Relaxed structures: Zr3Bi on amorphous HfO2

The learned potential PET-MAD made the oxide and the electrode by melting and quenching. DFT then relaxed the atoms toward forces of 0.1 eV/Å.

A periodic stack of oxide and electrode (Bi12Hf42O84Zr34), relaxed in r2SCAN:
172
Lattice="10.5 0 0 0 10.5 0 0 0 25.5097" pbc="T T T"
O 8.804 3.169 0.072
Hf 3.894 5.859 0.146
Hf 5.387 0.289 0.364
O 1.19 2.321 0.884
O 6.95 9.336 0.865
Hf 6.907 7.161 0.989
O 0.091 7.851 1.149
O 5.524 5.824 1.532
O 8.984 0.908 1.615
O 3.385 4.414 1.609
O 0.581 4.813 1.555
O 3.115 7 1.683
O 1.789 10.056 1.728
O 4.55 9.61 1.785
Hf 10.292 9.756 1.965
O 5.974 1.295 2.119
O 8.511 6.553 2.281
Hf 1.915 3.416 2.518
Hf 10.488 6.386 2.6
Hf 3.042 8.794 2.811
O 6.479 7.789 2.932
Hf 6.705 9.781 2.951
Hf 4.229 5.618 3.124
O 8.756 9.033 3.169
O 2.906 1.85 3.413
Hf 9.005 2.026 3.405
O 1.156 7.797 3.548
O 10.427 0.38 3.711
Hf 4.905 1.903 3.705
O 0.264 3.126 3.685
O 5.215 3.961 3.881
O 2.522 4.797 4.068
O 4.096 7.392 4.12
O 7.717 0.729 4.218
O 5.148 10.451 4.233
O 7.964 3.517 4.281
Hf 8.015 7.251 4.277
O 9.673 5.768 4.408
O 2.374 9.774 4.618
Hf 1.418 1.159 4.95
O 6.442 6.184 5.168
O 7.203 8.989 5.159
O 9.726 8.207 5.434
Hf 9.099 10.14 5.386
O 9.787 1.893 5.501
Hf 9.694 4.023 5.541
O 5.71 2.084 5.64
Hf 1.279 8.312 5.597
Hf 6.37 4.099 5.668
O 2.267 2.623 5.911
Hf 6.093 0.019 6.091
O 2.523 6.776 6.062
Hf 4.654 7.073 6.108
Hf 2.505 4.591 6.231
O 0.587 10.258 6.365
O 4.548 4.944 6.511
O 4.784 9.019 6.556
O 8.135 4.475 6.704
O 0.591 4.665 6.852
O 7.949 0.144 6.993
Zr 1.265 10.357 8.426
Zr 4.45 9.201 8.608
Bi 9.643 7.658 8.673
Zr 8.069 4.974 8.773
Zr 7.611 0.042 9.018
Zr 4.638 5.294 8.962
Bi 9.856 2.11 9.233
Zr 0.753 4.822 9.166
Bi 2.927 2.469 9.269
Zr 2.209 7.537 9.316
Bi 6.289 2.716 9.515
Zr 6.771 7.588 9.816
Zr 10.091 9.552 11.067
Zr 2.578 10.052 11.244
Bi 5.555 10.096 11.386
Zr 9.43 6.339 11.513
Zr 2.517 4.546 11.64
Zr 6.58 5.273 11.638
Zr 4.278 7.137 11.648
Zr 9.283 3.361 11.844
Zr 1.604 7.536 12.525
Bi 1.399 1.994 12.706
Zr 7.28 8.169 12.969
Bi 6.795 2.879 13.512
Bi 9.01 0.109 13.602
Zr 4.205 1.495 13.958
Bi 0.445 5.078 14.018
Zr 4.134 8.999 14.04
Zr 4.344 4.92 14.074
Zr 1.492 10.126 14.421
Zr 9.824 7.866 14.624
Zr 8.04 5.277 14.873
Zr 9.717 2.514 15.085
Zr 5.886 7.023 15.466
Zr 2.431 7.085 15.469
Zr 2.305 3.155 15.714
Bi 6.315 10.131 15.767
Zr 5.629 2.984 16.286
Zr 3.442 0.558 16.788
Zr 10.445 5.629 17.119
Bi 0.752 8.844 17.244
Zr 3.505 5.317 17.377
Bi 8.386 3.329 17.542
Zr 8.239 8.068 17.453
Zr 4.549 8.278 17.603
Zr 6.496 5.587 18.005
O 5.188 1.474 18.092
O 8.297 10.078 18.798
Hf 4.364 2.95 19.16
Hf 1.242 3.445 19.215
O 0.37 5.298 19.198
Hf 6.514 0.386 19.303
O 4.96 6.653 19.274
O 7.597 7.039 19.303
O 5.555 9.146 19.318
O 3.056 4.597 19.4
Hf 10.109 0.049 19.615
O 2.732 2.034 19.902
O 10.376 2.049 19.867
Hf 9.372 6.275 20.11
O 1.551 10.083 20.245
O 5.56 4.221 20.307
O 9.93 8.489 20.452
O 7.254 1.701 20.683
Hf 6.353 7.881 20.688
O 4.981 0.745 20.924
O 8.811 4.397 20.881
Hf 4.088 5.687 20.879
Hf 1.367 8.276 21.218
Hf 3.056 0.546 21.278
O 2.347 6.52 21.253
Hf 7.1 3.575 21.388
O 1.104 3.681 21.425
O 7.107 9.627 21.409
O 9.703 0.398 21.6
O 10.499 6.453 21.939
O 8.018 7.204 21.864
O 3.168 9.092 21.914
Hf 10.041 2.481 21.998
O 5.028 7.173 22.024
O 3.527 4.441 22.369
Hf 9.007 9.052 22.408
Hf 6.58 0.77 22.663
Hf 1.498 5.2 22.739
O 5.61 2.627 22.852
O 0.591 8.931 22.882
O 2.639 1.383 23.048
O 8.134 2.397 22.964
O 7.16 4.851 22.954
O 10.031 4.205 23.301
Hf 8.875 6.023 23.422
Hf 4.065 8.379 23.633
O 8.125 10.345 23.685
Hf 3.822 2.98 23.791
O 5.252 10.079 23.823
O 0.147 1.829 24.048
O 2.68 6.818 24.115
O 9.192 7.906 24.123
O 2.157 4.05 24.445
Hf 6.995 3.741 24.605
O 0.307 5.982 24.573
O 2.521 9.326 24.699
Hf 0.743 8 24.758
O 5.029 4.202 24.934
O 6.775 1.592 24.995
O 5.197 7.349 25.015
Hf 1.8 0.717 25.118
Hf 8.896 1.129 25.068
O 7.761 5.68 25.196
Hf 0.232 3.85 25.264
O 3.744 1.473 25.389
O 10.447 10.136 25.388

A periodic stack of oxide and electrode (Bi12Hf42O84Zr34), relaxed in r2SCAN:
172
Lattice="10.5 0 0 0 10.5 0 0 0 25.4022" pbc="T T T"
Hf 7.437 6.245 0.061
O 6.124 8.961 0.168
Hf 7.332 0.002 0.308
O 0.628 0.665 0.284
O 4.501 0.951 0.293
O 9.181 7.683 0.345
O 7.13 1.998 0.664
Hf 2.38 7.162 0.937
O 0.879 5.605 0.995
O 3.552 8.843 1.038
O 4.817 3.202 1.602
O 8.655 10.011 1.748
O 9.844 3.131 1.838
O 7.349 4.828 1.758
O 6.95 7.235 1.777
O 4.034 6.412 1.942
O 2.471 0.858 1.979
Hf 5.261 8.388 2.027
Hf 0.368 1.266 2.175
Hf 9.785 8.254 2.23
O 6.12 10.288 2.257
Hf 4.475 1.192 2.363
Hf 7.807 3.024 2.444
O 1.316 7.858 2.497
Hf 0.216 4.708 2.813
O 9.478 6.304 2.795
O 2.216 4.246 2.881
Hf 4.185 4.647 2.875
O 0.261 10.024 3.148
Hf 7.421 6.228 3.514
O 3.95 9.639 3.54
O 8.991 1.438 3.57
O 6.402 1.921 3.561
O 8.443 8.342 3.82
Hf 7.761 10.328 3.764
O 0.904 2.247 3.902
O 5.877 7.822 3.936
O 3.919 2.421 3.968
O 8.461 4.215 4.019
Hf 1.962 9.212 4.042
O 5.736 5.081 4.122
O 0.725 4.91 4.91
Hf 2.243 3.356 5.004
O 3.315 5.15 5.011
O 0.466 7.887 4.956
O 2.962 7.894 5.23
O 6.323 10.34 5.164
Hf 10.254 1.226 5.349
Hf 5.387 1.731 5.386
Hf 4.875 8.745 5.404
O 8.123 6.346 5.505
O 9.028 10.098 5.511
O 1.418 10.417 5.596
O 4.055 0.231 5.93
Hf 1.613 6.463 5.948
Hf 9.231 8.03 5.877
Hf 8.28 4.231 6.04
O 6.456 3.413 6.067
Hf 4.926 4.899 6.213
O 9.22 2.603 6.314
O 1.303 2.253 6.439
O 3.9 2.848 6.399
O 5.196 6.888 6.373
Zr 2.612 0.879 7.093
O 10.334 6.697 7.063
Zr 4.54 7.165 8.363
Bi 2.543 4.843 8.47
Bi 5.658 9.953 8.512
Bi 2.038 8.811 8.664
Bi 7.212 5.165 8.87
Bi 9.093 9.594 8.978
Zr 9.882 6.697 9.114
Bi 2.05 1.257 10.018
Zr 6.756 7.748 10.32
Zr 4.86 5.267 10.693
Zr 1.868 6.684 10.754
Bi 10.119 4.121 10.95
Zr 7.079 0.094 11.234
Bi 4.915 2.143 11.384
Zr 4.16 9.377 11.384
Zr 10.094 1.004 11.551
Zr 9.132 8.302 11.945
Zr 2.431 3.838 12.038
Zr 7.714 5.678 12.2
Zr 7.702 2.803 12.405
Zr 3.535 6.671 13.021
Zr 1.176 8.87 13.149
Zr 2.411 1.28 13.222
Zr 0.333 5.933 13.377
Zr 6.424 8.179 13.499
Zr 5.362 4.114 13.784
Zr 8.697 0.093 13.929
Zr 5.602 0.811 14.081
Zr 10.3 2.91 14.105
Zr 3.809 9.275 14.617
Zr 2.546 4.067 14.942
Zr 9.273 8.014 15.2
Zr 7.536 5.578 15.518
Bi 7.605 2.485 15.576
Zr 0.929 0.046 15.657
Zr 1.857 7.367 15.664
Zr 4.593 6.221 15.82
Bi 3.535 1.412 16.258
Bi 10.473 5.09 16.374
Zr 6.612 9.115 16.671
Zr 5.422 3.557 17.484
Zr 3.4 8.643 17.823
Bi 0.191 8.732 17.848
Zr 2.634 4.556 18.071
O 6.893 10.305 18.347
Zr 5.957 6.387 18.493
O 9.097 2.379 18.609
Hf 8.507 4.374 18.579
O 1.764 2.811 18.943
Hf 7.325 1.583 19.248
O 5.269 2.197 19.254
O 3.962 10.065 19.316
Hf 3.163 1.395 19.458
O 4.593 4.85 19.493
O 4.401 7.59 19.529
O 7.603 5.841 19.662
O 1.882 5.543 19.767
Hf 5.761 9.28 19.797
Hf 0.111 2.257 20.005
O 10.098 4.284 19.994
O 1.333 0.478 20.074
O 9.2 0.724 20.596
Hf 3.467 6.287 20.712
O 9.654 7.526 20.729
O 6.454 0.438 20.827
Hf 10.396 9.547 20.805
O 7.389 2.972 20.911
Hf 5.34 3.441 20.976
Hf 0.295 5.852 21.13
O 3.597 2.212 21.251
O 1.824 7.495 21.288
Hf 7.772 6.988 21.407
O 6.177 8.332 21.599
O 3.762 4.579 21.942
O 0.697 2.235 21.97
O 8.915 5.355 22.023
O 6.226 5.255 22.096
O 8.65 9.303 22.083
Hf 7.732 0.66 22.318
O 4.073 7.143 22.544
O 1.271 4.793 22.567
O 0.635 9.593 22.738
Hf 2.416 3.051 22.776
O 5.974 2.621 22.976
Hf 7.753 4.013 22.971
O 8.774 2.243 23.189
Hf 2.187 7.978 23.221
O 0.24 6.955 23.36
O 7.778 7.402 23.589
Hf 5.519 8.588 23.598
Hf 4.611 5.421 23.654
O 6.467 10.45 23.686
O 2.28 1.239 23.805
Hf 0.123 1.392 23.829
O 3.642 9.344 23.786
Hf 9.531 8.517 23.877
O 3.737 3.669 24.355
O 8.989 10.476 24.396
O 0.728 3.198 24.459
Hf 0.379 5.147 24.477
O 2.661 6.303 24.479
O 6.362 4.507 24.626
O 8.886 4.945 24.611
O 5.528 6.831 24.729
Hf 5.38 2.658 24.971
O 1.404 8.637 25.106
Hf 2.616 10.451 25.359

A periodic stack of oxide and electrode (Bi12Hf42O84Zr34), relaxed in r2SCAN:
172
Lattice="10.5 0 0 0 10.5 0 0 0 24.9286" pbc="T T T"
Hf 7.915 6.838 0.036
O 0.877 0.599 0.136
O 7.457 3.277 0.608
O 1.628 6.067 0.558
Hf 5.809 9.707 0.761
O 9.525 5.849 0.909
Hf 0.366 7.796 1.035
O 4.417 2.947 1.085
O 4.129 6.308 1.289
O 9.95 3.043 1.413
O 3.919 0.246 1.464
Hf 9.998 0.861 1.584
O 1.947 3.857 1.629
O 6.991 5.632 1.632
O 7.185 8.121 1.632
Hf 6.213 2.107 1.693
O 2.045 8.925 1.662
O 9.681 9.312 1.817
O 7.128 0.249 1.996
Hf 8.554 4.378 2.123
O 4.976 8.722 2.323
Hf 2.518 5.705 2.454
O 1.223 1.119 2.586
Hf 5.656 6.806 2.636
Hf 3.09 2.431 2.732
O 0.901 6.964 2.877
O 7.674 2.795 3.123
Hf 3.269 9.369 3.187
Hf 7.993 9.311 3.269
O 5.109 2.04 3.436
O 3.576 4.338 3.546
O 9.448 0.478 3.695
O 3.67 7.161 3.797
O 9.011 5.121 3.988
O 3.175 0.727 4.062
O 6.688 7.905 4.172
O 1.811 2.753 4.409
O 9.213 8.065 4.382
O 6.102 5.581 4.514
O 6.963 0.078 4.649
Hf 0.967 0.94 4.613
O 1.53 9.326 4.603
Hf 8.105 1.733 4.72
O 1.197 5.439 4.867
Hf 0.613 7.446 4.877
Hf 7.984 6.525 5.133
Hf 4.986 0.978 5.237
O 4.422 9.363 5.169
O 9.887 2.384 5.396
Hf 2.745 4.233 5.457
Hf 5.019 7.385 5.554
O 6.62 2.379 5.899
Hf 10.118 4.361 5.851
O 4.194 2.864 6.097
Hf 5.864 4.23 6.152
O 4.065 5.631 6.208
O 7.99 4.599 6.371
O 9.726 6.551 6.375
O 1.746 7.557 6.603
Zr 2.876 9.386 6.717
O 6.732 7 6.78
O 1.431 3.699 6.919
Bi 0.523 0.419 7.971
Zr 3.131 2.044 8.01
Zr 3.103 6.53 8.144
Bi 5.532 0.328 8.294
Zr 8.268 3.152 8.289
Zr 8.281 6.085 8.274
Zr 0.338 7.845 8.33
Zr 0.722 4.394 8.738
Zr 5.779 7.838 8.681
Bi 5.393 4.471 8.99
Zr 8.325 10.232 9.209
Zr 3.037 9.282 9.656
Zr 0.253 2.092 10.478
Zr 2.883 4.132 10.848
Zr 6.6 2.376 10.911
Zr 8.606 7.856 10.913
Zr 9.315 4.575 10.953
Zr 0.486 9.723 10.988
Zr 1.274 6.853 11.133
Zr 5.913 9.698 11.236
Bi 4.234 7.089 11.318
Bi 3.227 1.223 11.427
Zr 6.788 5.657 11.433
Zr 8.518 0.442 12.198
Bi 5.091 3.846 13.143
Bi 0.885 4.308 13.175
Zr 3.149 9.252 13.157
Zr 0.835 1.257 13.625
Zr 9.12 6.251 13.588
Zr 0.173 8.717 13.706
Zr 8.271 3.125 13.778
Zr 6.71 8.247 13.773
Zr 5.795 0.911 13.855
Zr 3.137 6.203 14.076
Zr 8.76 0.219 15.08
Bi 7.284 5.3 15.818
Bi 3.39 1.149 15.893
Bi 0.954 6.691 16.032
Zr 4.462 4.08 16.136
Zr 3.635 8.638 16.133
Zr 0.858 9.885 16.363
Bi 10.171 2.474 16.454
Bi 6.411 9.741 16.508
Zr 8.825 7.867 16.573
Zr 6.896 2.303 16.715
O 4.044 4.657 18.061
O 3.759 8.443 18.304
O 0.666 9.922 18.474
O 6.129 6.518 18.603
O 7.424 2.784 18.659
Hf 0.713 4.629 18.713
O 8.911 7.967 18.738
Hf 7.312 4.789 18.938
O 1.926 3.047 18.997
O 1.695 6.385 18.966
Hf 4.058 6.538 19.036
Hf 0.476 8.015 19.217
Hf 0.751 1.223 19.341
O 9.305 4.924 19.28
Hf 4.562 10.043 19.406
Hf 4.003 3.248 19.621
O 6.682 9.964 19.642
O 2.876 0.674 19.709
O 5.253 1.596 19.688
O 9.308 1.147 19.821
Hf 7.172 7.919 19.768
Hf 7.397 1.311 20.155
O 5.779 4.235 20.251
O 3.454 5.201 20.52
O 5.068 7.793 20.475
O 1.662 8.793 20.613
O 7.577 6.072 20.714
O 0.635 4.415 20.794
O 10.159 7.169 21.125
O 1.017 1.533 21.366
O 4.475 10.027 21.5
Hf 9.437 5.249 21.609
O 3.433 2.927 21.685
Hf 2.972 0.895 21.758
O 7.959 3.665 21.822
O 7.28 8.573 21.755
Hf 2.189 4.778 22.038
Hf 6.305 5.022 22.085
O 7.509 0.913 22.212
Hf 0.911 8.299 22.323
O 10.004 9.899 22.342
O 2.416 6.807 22.439
Hf 5.365 8.423 22.426
O 1.882 10.165 22.902
O 5.147 6.508 23.032
Hf 0.222 1.262 23.229
O 0.344 5.264 23.159
Hf 8.291 9.694 23.204
O 5.8 3.463 23.287
O 7.856 5.776 23.303
O 3.687 1.03 23.743
Hf 7.654 2.439 23.656
O 9.667 2.942 23.66
O 1.713 2.843 23.793
O 3.269 4.799 23.829
Hf 4.015 2.933 24.08
O 6.721 8.67 24.156
Hf 3.258 6.77 24.325
O 9.362 8.097 24.34
O 1.586 8.241 24.348
O 4.205 8.741 24.285
O 8.884 0.713 24.485
O 6.157 1.089 24.786
Hf 0.614 4.143 24.925
Hf 2.636 10.059 24.869

A periodic stack of oxide and electrode (Bi12Hf42O84Zr34), relaxed in r2SCAN:
172
Lattice="10.5 0 0 0 10.5 0 0 0 25.7058" pbc="T T T"
Hf 5.753 4.453 0.13
O 9.243 8.215 0.097
O 9.699 0.213 0.181
O 5.058 0.489 0.187
Hf 3.319 7.054 0.202
Hf 3.412 1.94 0.318
O 1.435 1.472 0.628
Hf 7.547 7.123 0.708
O 9.136 2.753 0.933
O 9.269 5.869 0.952
O 7.379 10.12 1.103
O 1.601 6.361 1.172
O 3.297 8.85 1.299
Hf 7.305 1.756 1.541
O 5.482 2.853 1.512
O 4.115 5.664 1.527
O 6.886 5.357 1.749
O 5.773 7.75 1.69
O 2.958 3.374 1.827
Hf 5.209 9.764 1.787
O 0.848 9.474 1.875
Hf 9.324 9.57 2.093
O 3.527 0.855 2.237
Hf 9.106 4.373 2.223
O 8.262 7.875 2.589
Hf 2.22 5.141 2.659
O 0.483 3.861 2.754
O 8.788 0.734 2.98
O 6 0.833 2.965
O 7.708 3.117 2.953
Hf 5.447 6.05 3.061
Hf 2.366 9.948 3.171
Hf 4.332 2.628 3.254
O 4.448 9.408 3.721
O 3.59 6.256 4.016
O 1.265 0.858 4.051
O 5.608 4.218 4.054
O 8.703 5.248 4.124
O 9.808 9.143 4.209
O 2.799 3.768 4.273
O 1.025 5.84 4.326
Hf 0.954 2.742 4.404
O 6.086 7.195 4.618
Hf 8.047 7.851 4.558
O 4.178 1.585 4.919
O 9.516 2.587 4.929
Hf 7.417 3.602 4.894
O 2.217 8.73 4.858
Hf 5.624 0.3 5.037
Hf 8.982 0.558 5.043
O 7.442 9.643 5.062
O 7.123 1.696 5.265
Hf 4.2 8.048 5.353
Hf 2.529 5.32 5.746
Hf 9.989 5.289 5.838
Hf 0.523 8.404 5.942
O 9.296 7.243 5.975
O 0.983 3.897 6.115
O 4.955 9.483 6.348
O 10.358 10.272 6.441
O 8.2 4.531 6.554
O 3.468 6.885 6.733
O 1.025 6.444 6.781
Bi 4.349 4.237 8.077
Bi 7.781 1.212 8.215
Zr 0.245 0.039 8.49
Zr 7.494 4.621 8.541
Zr 2.287 6.492 8.602
Bi 3.28 1.1 8.965
Bi 7.449 7.396 9.855
Bi 0.035 5.176 9.968
Bi 2.708 8.77 10.237
Zr 9.345 2.537 10.32
Zr 5.997 2.665 10.296
Zr 4.956 5.809 10.55
Zr 2.659 3.377 10.832
Zr 8.105 10.303 10.876
Zr 10.232 8.126 11.132
Zr 0.927 0.657 11.285
Zr 7.885 4.894 11.822
Zr 4.544 0.756 12.188
Zr 2.135 6.002 12.195
Zr 0.056 3.628 12.838
Zr 7.703 2.26 12.909
Zr 4.769 3.849 12.856
Zr 7.505 7.529 13.006
Bi 4.567 7.438 13.185
Zr 2.009 9.039 13.223
Zr 9.705 10.092 13.564
Zr 2.389 1.511 13.872
Zr 10.367 6.924 13.931
Bi 6.751 10.247 14.11
Zr 1.967 4.322 14.943
Zr 8.592 4.413 15.13
Zr 5.907 5.678 15.249
Zr 5.2 2.343 15.31
Zr 4.06 9.889 15.428
Bi 0.105 2.091 15.63
Zr 2.835 6.994 15.704
Zr 8.07 8.121 15.961
Zr 0.965 9.468 16.01
Zr 8.118 1.058 16.599
Bi 10.475 6.364 16.844
Bi 5.408 7.824 17.342
Zr 2.841 1.457 17.437
Bi 3.636 4.407 17.368
Zr 6.486 3.565 17.833
Zr 5.69 0.46 18.11
O 9.432 1.105 18.227
Zr 2.815 9.025 18.307
O 0.871 8.861 19.12
Hf 0.426 0.388 19.349
O 8.03 3.833 19.287
O 3.849 0.422 19.431
O 5.986 2.122 19.582
Hf 8.154 1.844 19.658
O 1.84 5.699 19.726
O 5.898 5.382 19.883
Hf 0.286 7.014 19.926
Hf 4.002 6.016 19.983
O 6.384 9.685 20.01
O 8.72 7.336 20.09
O 3.646 8.04 20.156
Hf 1.33 3.799 20.422
O 9.05 10.264 20.404
O 10.198 2.251 20.558
Hf 7.793 5.465 20.569
Hf 4.435 2.49 20.842
O 9.994 5.119 20.782
Hf 4.572 9.655 20.87
O 3.48 4.288 21.002
Hf 7.742 8.803 21.179
O 2.456 2.173 21.253
O 0.93 0.137 21.387
O 7.72 1.524 21.67
O 0.968 7.557 21.668
O 7.067 6.894 21.942
Hf 9.669 0.783 22.145
O 4.001 6.44 22.233
O 4.534 0.891 22.269
O 7.908 4.327 22.277
O 1.339 4.326 22.372
O 5.273 3.377 22.515
O 5.839 8.982 22.451
O 3.122 9.46 22.467
Hf 2.269 0.871 22.745
Hf 9.886 4.593 22.885
Hf 2.43 7.618 22.895
O 8.757 9.538 22.869
Hf 7.048 2.648 23.197
Hf 3.27 4.356 23.366
O 9.345 2.482 23.481
O 9.743 6.399 23.549
Hf 5.807 7.016 23.514
O 0.512 0.559 23.857
O 6.84 0.658 24.049
Hf 4.956 10.12 23.988
O 2.194 2.608 24.062
O 2.196 5.984 24.285
O 4.205 8.187 24.406
O 4.578 5.703 24.623
O 3.004 0.215 24.681
O 1.453 8.21 24.763
O 6.699 8.446 24.848
Hf 8.173 9.805 24.78
O 4.283 3.356 24.931
O 0.12 4.369 24.904
O 6.974 5.921 24.872
Hf 0.025 2.389 25.2
O 7.037 3.085 25.183
Hf 0.16 6.467 25.276
Hf 1.229 10.04 25.617

A periodic stack of oxide and electrode (Bi12Hf42O84Zr34), relaxed in r2SCAN:
172
Lattice="10.5 0 0 0 10.5 0 0 0 25.4134" pbc="T T T"
Hf 2.307 4.495 0.028
Hf 4.691 9.929 0.017
Hf 1.294 0.993 0.253
Hf 7.819 0.756 0.645
O 7.872 4.818 0.637
O 9.751 1.613 0.702
Hf 0.022 8.135 0.692
O 5.761 1.698 0.814
O 1.265 9.652 1.231
O 10.444 4.161 1.421
O 8.983 9.454 1.464
O 1.549 7.138 1.61
O 6.407 9.934 1.574
O 6.981 6.995 1.752
O 4.004 8.977 1.763
O 2.451 4.797 1.935
O 5.683 4.197 1.955
O 1.353 1.786 2.172
O 7.809 2.294 2.24
O 9.676 6.888 2.208
Hf 9.877 2.597 2.605
Hf 7.399 5.085 2.642
Hf 0.806 5.49 2.805
Hf 2.316 8.605 2.801
O 4.071 0.882 2.887
Hf 5.615 2.354 2.855
Hf 8.249 8.18 2.862
Hf 5.299 9.766 3.274
O 9.153 4.417 3.525
Hf 2.415 1.759 3.826
O 1.556 10.158 3.93
O 1.094 3.557 4.001
O 9.462 1.34 4.14
O 1.429 7.116 4.108
O 6.333 0.966 4.157
O 4.084 2.981 4.199
O 7.735 6.433 4.194
O 6.898 8.908 4.23
O 3.941 8.568 4.301
O 6.79 3.804 4.425
O 9.558 8.619 4.636
Hf 7.746 1.852 5.336
Hf 0.032 10.494 5.262
O 4.789 5.786 5.383
Hf 8.475 5.11 5.502
O 1.282 1.587 5.558
O 10.493 5.388 5.579
Hf 0.442 7.351 5.837
Hf 4.803 3.882 5.852
Hf 4.182 7.511 6.01
O 8.473 0.108 6.122
O 9.135 3.238 6.086
Hf 0.77 3.504 6.066
Hf 7.797 8.691 6.076
O 2.724 3.95 6.455
O 6.397 2.634 6.632
O 8.769 6.975 6.688
O 2.296 7.308 6.689
O 5.907 8.382 6.685
O 0.578 9.208 6.736
Bi 3.836 0.549 7.206
Zr 2.12 8.795 8.237
Zr 3.062 3.668 8.529
Zr 5.781 2.267 8.56
Bi 5.356 5.603 8.749
Zr 5.464 8.994 8.699
Bi 0.662 1.601 8.823
Zr 8.334 6.817 9.077
Bi 0.622 5.697 9.159
Bi 8.248 9.954 9.221
Zr 3.364 1.035 10.214
Bi 7.914 3.656 10.444
Zr 0.482 8.55 10.909
Bi 3.533 8.721 11.054
Zr 2.809 5.855 11.212
Zr 1.217 3.171 11.355
Zr 4.715 3.55 11.43
Zr 6.302 6.428 11.543
Zr 6.253 0.821 11.553
Zr 9.565 1.016 11.694
Zr 8.044 8.552 11.801
Zr 9.787 5.874 11.974
Zr 2.194 0.487 12.837
Zr 7.57 3.393 13.422
Zr 5.102 8.884 13.64
Zr 2.225 7.517 13.761
Zr 10.219 9.203 13.753
Zr 2.288 4.201 13.904
Zr 4.914 5.528 13.868
Zr 7.617 0.298 14.113
Zr 4.846 1.932 14.102
Zr 0.006 2.268 14.244
Zr 7.452 7.056 14.298
Bi 10.027 5.541 14.958
Zr 2.341 10.069 15.451
Zr 7.299 4.921 16.345
Bi 5.112 10.34 16.338
Bi 9.97 0.394 16.519
Bi 4.517 3.953 16.539
Zr 4.818 7.225 16.74
Zr 7.246 1.847 16.801
Zr 7.697 8.943 16.815
Zr 2.131 2.114 16.862
Zr 1.734 4.907 17.012
Bi 1.69 7.758 16.956
Zr 9.768 3.399 17.163
O 7.367 5.552 18.235
O 8.708 8.294 18.536
O 2.692 1.551 18.871
O 5.009 7.139 18.921
O 7.228 1.568 19.027
O 9.252 3.561 19.176
O 6.528 9.5 19.198
Hf 1.852 10.208 19.193
Hf 7.188 3.798 19.428
Hf 7.053 7.301 19.361
O 10.362 10.021 19.525
O 3.877 9.82 19.623
O 5.171 2.924 19.663
O 1.841 8.17 19.822
Hf 8.308 10.368 19.77
Hf 5.414 0.732 19.911
Hf 0.311 4.508 20.017
Hf 10.269 7.972 20.035
O 2.55 4.849 20.144
O 9.64 6.14 20.083
Hf 3.214 2.894 20.29
Hf 3.852 7.978 20.312
O 6.863 5.609 20.552
O 1.039 2.671 20.736
O 8.158 8.636 21.028
O 6.76 0.405 21.42
O 9.151 0.878 21.425
O 4.153 1.361 21.423
O 7.558 3.351 21.436
O 1.718 10.428 21.404
O 5.157 8.518 21.816
O 0.678 5.284 22.02
O 4.723 5.687 22.028
O 0.118 8.076 22.015
Hf 0.398 1.38 22.097
O 2.862 7.423 22.075
Hf 2.67 5.287 22.175
O 3.005 3.325 22.411
Hf 6.671 5.023 22.409
Hf 6.889 9.191 22.722
Hf 7.766 1.838 22.8
O 6.963 7.09 22.96
Hf 1.738 9.013 22.981
O 9.672 2.569 23.223
O 5.905 3.054 23.271
Hf 10.098 6.503 23.288
Hf 4.194 1.94 23.44
Hf 4.577 7.186 23.5
O 8.492 5.139 23.579
O 5.423 0.307 23.709
O 0.797 0.179 23.826
O 7.931 0.013 24.041
O 3.073 5.863 24.149
O 3.45 8.82 24.179
O 0.91 7.811 24.334
O 5.762 5.506 24.479
O 0.411 5.297 24.663
O 5.92 8.341 24.72
O 7.748 2.544 24.82
O 8.995 7.573 24.761
O 1.231 2.87 24.863
Hf 9.625 3.7 24.946
O 3.231 0.859 25.032
O 4.001 3.41 25.04
Hf 7.292 6.687 25.14
Hf 6.027 3.623 25.401
